Crystal record: Li2MgZnH6 (Fm-3m)

Li2MgZnH6 was derived from RbMgH3 (Pm-3m; itself a randomly generated crystal) by replacing 50% of the Mg by Zn in an ordered pattern, then replacing Rb by Li.

Structure relaxed by PBEsol in the program GPAW. Also run on that structure: PBE (VASP). Relaxed separately: the machine-learned potential PET-OMat-S.

Computing times, on virtual CPUs of a shared server
Method | k-points | One run
PBEsol (GPAW) | 7×7×7 | 36 s on 2 CPUs
PBE (VASP) | 7×7×7 | not given
PET-OMat-S | n/a | under 1 s on 1 CPU
One run is the wall time to compute the 10-atom cell from scratch, at fixed geometry with those k-points, plus any analysis of its bands, orbitals and charges, which differs between methods.

A machine-learned potential finds that this structure, once disturbed, distorts and gains at least 125 meV per atom.

data_Li2MgZnH6
_symmetry_space_group_name_H-M 'Fm-3m'
_symmetry_Int_Tables_number 225
_cell_length_a 7.276
_cell_length_b 7.276
_cell_length_c 7.276
_cell_angle_alpha 90
_cell_angle_beta 90
_cell_angle_gamma 90
loop_
_atom_site_label
_atom_site_fract_x
_atom_site_fract_y
_atom_site_fract_z
H1 0 0 0.2573
Zn1 0 0 0.5
Mg1 0 0 0
Li1 0.25 0.25 0.25

Mg has 6 H at 1.87 Å; Zn has 6 H at 1.77 Å.

Band gap (eV): PBEsol gives 0.52, PBE gives 0.75
Formation energy (eV/atom): PBEsol gives −0.069, PET-OMat-S gives −0.061
Volume per atom (Å³): PBEsol gives 9.63, PET-OMat-S gives 9.93
Harmonic-mean electron mass (m_e): PBEsol gives 0.295
Harmonic-mean hole mass (m_e): PBEsol gives 0.52

In PBEsol the gap is indirect; the valence edge is mainly H s and Zn d; the conduction edge is mainly Zn s and Mg s.

At 0 K, PET-OMat-S finds it unstable, with imaginary vibration at the zone centre (down to 609i cm⁻¹).